Relaxed structures: I41/amd Sn(110) on Pm-3n W(110)

8 cells of Sn(110) on 3 of W(110), with [1-11] along [1-11]; the film is strained by +3.9% and −1.5% in the plane and −0.5% along its normal. The learned potential PET-MAD placed the film on the substrate, for up to three pairs of terminations. DFT then relaxed up to 6 Å on each side of the interface, with the rest of the substrate held and the rest of the film rigid, and the same atoms of each slab alone.

The interface (Sn48W96), relaxed in r2SCAN+rVV10:
144
Lattice="5.037 7.1235 0 -10.0741 7.1235 0 0 0 38.4" pbc="T T F"
W -5.028 6.944 6.683
W 0.009 6.944 6.683
W -5.028 14.067 6.683
W -7.542 6.503 7.361
W -2.505 6.503 7.361
W 2.532 6.503 7.361
W -5.027 4.253 7.545
W 0.01 4.253 7.545
W -5.027 11.376 7.545
W -1.254 1.754 8.381
W -8.809 8.875 8.38
W -6.291 8.877 8.381
W -3.772 8.875 8.38
W -1.254 8.877 8.381
W 1.265 8.875 8.38
W -2.516 4.447 8.963
W 2.521 4.447 8.963
W -2.516 11.57 8.963
W -5.032 6.198 9.086
W 0.005 6.198 9.086
W -5.032 13.322 9.086
W -7.553 7.099 10.031
W -2.516 7.099 10.031
W 2.521 7.099 10.031
W 0.002 3.551 10.059
W -5.035 10.674 10.059
W 0.002 10.674 10.059
W -0.002 0.864 10.923
W -2.52 2.703 10.903
W -5.039 7.988 10.923
W -0.002 7.988 10.923
W -7.557 9.826 10.903
W -2.52 9.826 10.903
W -6.297 5.334 11.773
W -3.776 5.332 11.771
W -1.26 5.334 11.773
W 1.261 5.331 11.771
W -6.297 12.458 11.773
W -3.776 12.455 11.771
W 0 2.671 12.677
W -7.556 8.014 12.677
W -2.519 8.014 12.677
W 2.518 8.014 12.677
W -5.037 9.795 12.677
W 0 9.795 12.677
W 0 0 13.568
W -2.519 3.562 13.568
W 2.519 3.562 13.568
W -5.037 7.123 13.568
W 0 7.123 13.568
W -2.519 10.685 13.568
W -5.037 4.452 14.458
W 0 4.452 14.458
W -7.556 6.233 14.458
W -2.519 6.233 14.458
W 2.518 6.233 14.458
W -5.037 11.576 14.458
W -1.262 1.776 15.339
W -8.811 8.902 15.337
W -6.292 8.898 15.345
W -3.773 8.905 15.352
W -1.253 8.913 15.358
W 1.26 8.9 15.358
W -2.525 4.432 16.225
W 2.529 4.456 16.221
W -5.035 6.221 16.234
W -0.002 6.241 16.217
W -5.023 13.373 16.231
W -2.501 11.568 16.262
W 0.013 3.56 17.085
W -7.549 7.126 17.131
W -2.534 7.124 17.099
W 2.528 7.115 17.121
W -5.023 10.707 17.106
W 0.008 10.654 17.177
W 0.014 0.938 17.983
W -2.513 2.663 18.043
W -5.033 8.02 17.984
W -7.546 9.809 17.994
W 0.01 7.963 18.068
W -2.503 9.791 18.076
W -1.273 5.309 18.736
W -6.292 5.305 18.916
W -3.784 5.296 18.903
W 1.24 5.331 18.868
W -6.294 12.438 18.858
W -3.786 12.473 18.898
W 0.002 2.849 19.725
W -2.363 7.867 19.687
W 2.391 7.923 19.7
W -7.512 8.015 19.713
W -4.991 9.923 19.667
W 0.015 9.724 19.805
Sn -0.08 0.16 20.692
W -7.497 10.447 20.723
W -2.419 3.574 20.757
Sn -4.868 7.39 20.791
W -2.525 10.727 20.764
Sn -0.909 5.826 21.372
Sn -4.962 4.616 21.607
Sn 2.058 5.875 21.613
Sn -7.575 6.241 21.837
Sn -5.085 11.52 21.884
Sn -1.439 8.515 22.267
Sn 1.448 8.704 22.313
Sn 0.002 2.809 22.524
Sn -7.065 9.562 23.437
Sn -2.839 4.371 23.664
Sn -2.665 10.728 23.713
Sn 4.603 6.86 23.76
Sn -5.095 7.241 23.802
Sn 0.474 5.769 24.276
Sn -2.2 7.067 25.031
Sn 2.166 7.886 25.356
Sn -6.333 11.674 25.489
Sn -0.449 3.343 25.579
Sn -6.731 5.624 25.608
Sn -8.55 8.114 25.564
Sn 0.185 10.247 25.602
Sn -4.291 9.475 25.742
Sn -0.715 0.546 27.659
Sn -2.604 3.217 27.659
Sn 1.803 4.108 27.659
Sn -4.493 5.889 27.659
Sn -0.086 6.779 27.659
Sn -6.382 8.56 27.659
Sn -1.975 9.45 27.659
Sn -3.864 12.122 27.659
Sn 0.542 2.335 29.803
Sn -5.754 4.116 29.803
Sn -1.347 5.006 29.803
Sn 3.061 5.897 29.803
Sn -7.643 6.787 29.803
Sn -3.236 7.678 29.803
Sn 1.172 8.568 29.803
Sn -5.125 10.349 29.803
Sn -1.658 1.869 31.765
Sn -3.547 4.541 31.765
Sn 0.861 5.431 31.765
Sn -5.436 7.212 31.765
Sn -1.028 8.102 31.765
Sn -7.325 9.883 31.765
Sn -2.917 10.774 31.765
Sn -4.806 13.445 31.765

The strained slab of I41/amd Sn(110) alone (Sn48), relaxed in r2SCAN+rVV10:
48
Lattice="5.037 7.1235 0 -10.0741 7.1235 0 0 0 24" pbc="T T F"
Sn 0.571 1.502 6.866
Sn -1.32 4.163 6.867
Sn 3.085 5.059 6.871
Sn -7.621 5.954 6.869
Sn -3.215 6.849 6.871
Sn 1.199 7.736 6.871
Sn -5.097 9.511 6.864
Sn -0.689 10.398 6.867
Sn -1.834 1.731 8.762
Sn -3.724 4.405 8.754
Sn 0.679 5.295 8.757
Sn -5.618 7.077 8.762
Sn -1.208 7.966 8.762
Sn -7.5 9.743 8.76
Sn -3.094 10.634 8.755
Sn -4.987 13.311 8.759
Sn -0.313 3.221 10.934
Sn -6.607 4.996 10.931
Sn -2.202 5.887 10.933
Sn 2.204 6.777 10.934
Sn -8.5 7.669 10.935
Sn -4.092 8.562 10.934
Sn 0.315 9.456 10.933
Sn -5.979 11.232 10.932
Sn -0.757 0.538 12.981
Sn -2.645 3.21 12.981
Sn 1.762 4.1 12.981
Sn -4.534 5.881 12.981
Sn -0.127 6.771 12.981
Sn -6.423 8.552 12.981
Sn -2.016 9.443 12.981
Sn -3.905 12.114 12.981
Sn 0.501 2.327 15.125
Sn -5.795 4.108 15.125
Sn -1.388 4.999 15.125
Sn 3.019 5.889 15.125
Sn -7.684 6.78 15.125
Sn -3.277 7.67 15.125
Sn 1.131 8.56 15.125
Sn -5.166 10.341 15.125
Sn -1.699 1.862 17.087
Sn -3.588 4.533 17.087
Sn 0.819 5.424 17.087
Sn -5.477 7.205 17.087
Sn -1.07 8.095 17.087
Sn -7.366 9.876 17.087
Sn -2.958 10.766 17.087
Sn -4.847 13.438 17.087

The interface (Sn48W96), relaxed in r2SCAN+rVV10:
144
Lattice="5.037 7.1235 0 -10.0741 7.1235 0 0 0 38.4" pbc="T T F"
W -1.25 1.777 6.747
W -8.806 8.903 6.748
W -6.287 8.9 6.747
W -3.769 8.903 6.748
W -1.251 8.9 6.747
W 1.268 8.903 6.748
W -2.52 4.515 7.435
W 2.517 4.515 7.435
W -5.033 6.162 7.436
W 0.004 6.162 7.436
W -2.52 11.639 7.435
W -5.033 13.286 7.436
W -5.037 3.604 8.22
W 0 3.604 8.22
W -7.551 7.077 8.219
W -2.514 7.077 8.219
W 2.523 7.077 8.219
W -5.037 10.728 8.22
W 0 0.848 9.206
W -2.518 2.713 9.207
W -5.037 7.971 9.206
W 0 7.971 9.206
W -7.555 9.837 9.207
W -2.518 9.837 9.207
W -6.296 5.343 10.08
W -3.778 5.341 10.078
W -1.259 5.343 10.08
W 1.259 5.341 10.078
W 3.778 5.343 10.08
W -3.778 12.465 10.078
W 0 2.677 10.957
W -7.557 8.007 10.957
W -2.519 8.007 10.957
W 2.518 8.007 10.957
W -5.038 9.8 10.957
W -0.001 9.8 10.957
W 0 0 11.854
W -2.519 3.562 11.854
W 2.519 3.562 11.854
W -5.037 7.123 11.854
W 0 7.123 11.854
W -2.519 10.685 11.854
W -5.037 4.452 12.745
W 0 4.452 12.745
W -7.556 6.233 12.745
W -2.519 6.233 12.745
W 2.518 6.233 12.745
W -5.037 11.576 12.745
W -1.259 1.781 13.635
W 1.259 1.781 13.635
W -6.296 8.904 13.635
W -3.778 8.904 13.635
W -1.259 8.904 13.635
W 1.259 8.904 13.635
W -2.519 4.452 14.526
W 2.519 4.452 14.526
W -5.037 6.233 14.526
W 0 6.233 14.526
W -2.519 11.576 14.526
W -5.037 13.357 14.526
W -0.001 3.56 15.423
W -7.56 7.125 15.418
W -2.508 7.128 15.425
W 2.529 7.14 15.422
W -5.046 10.673 15.42
W -0.01 10.679 15.426
W 0.009 0.901 16.328
W -2.521 2.705 16.314
W -5.04 7.983 16.306
W 0.003 8.01 16.326
W -7.566 9.787 16.327
W -2.524 9.796 16.326
W -3.778 5.339 17.198
W -1.256 5.335 17.198
W 1.264 5.343 17.186
W 3.777 5.345 17.166
W -6.301 5.351 17.191
W -3.781 12.468 17.182
W -5.051 9.774 18.049
W -0.009 2.715 18.11
W -7.553 7.963 18.105
W -2.504 7.977 18.082
W 2.533 8.033 18.052
W -0.02 9.826 18.086
W -2.607 3.581 19.017
W 2.443 3.564 18.957
W -9.998 7.124 18.98
W -4.967 7.101 18.983
W 0.086 7.105 18.976
W -2.595 10.709 18.971
W -5.11 11.641 19.748
W -5.145 4.66 19.827
W -2.43 6.011 19.848
W 2.616 6.168 19.77
W 0.022 4.672 19.89
W -7.595 6.035 19.914
Sn -1.281 8.882 20.65
Sn -1.151 1.89 20.67
Sn -6.421 8.788 20.661
Sn 2.381 4.156 21.744
Sn -3.536 3.545 21.832
Sn -4.114 7.102 21.751
Sn 0.962 7.107 21.768
Sn -3.438 10.741 21.762
Sn -4.996 13.602 21.806
Sn -1.338 5.437 22.649
Sn -6.185 5.192 22.73
Sn 0.118 2.873 23.175
Sn -7.731 7.719 23.31
Sn -3.848 8.892 24.076
Sn 1.419 8.705 24.245
Sn -6.323 11.978 24.224
Sn -1.263 7.526 24.876
Sn -1.882 10.822 25.419
Sn -0.758 1.408 25.635
Sn -2.652 4.092 25.632
Sn -6.405 9.346 25.587
Sn -3.908 13.154 25.6
Sn -4.551 6.397 25.705
Sn 1.455 5.815 25.776
Sn -4.875 3.65 27.678
Sn -0.468 4.54 27.678
Sn -6.764 6.321 27.678
Sn -2.357 7.211 27.678
Sn 2.051 8.102 27.678
Sn -8.653 8.992 27.678
Sn -4.246 9.883 27.678
Sn -6.135 12.554 27.678
Sn -1.729 2.767 29.823
Sn -3.618 5.439 29.823
Sn 0.79 6.329 29.823
Sn -9.914 7.219 29.823
Sn -5.507 8.11 29.823
Sn -1.099 9 29.823
Sn -7.396 10.781 29.823
Sn -2.988 11.672 29.823
Sn 0.478 3.192 31.785
Sn -5.818 4.973 31.785
Sn -1.411 5.864 31.785
Sn 2.997 6.754 31.785
Sn -7.707 7.644 31.785
Sn -3.3 8.535 31.785
Sn 1.108 9.425 31.785
Sn -5.188 11.206 31.785
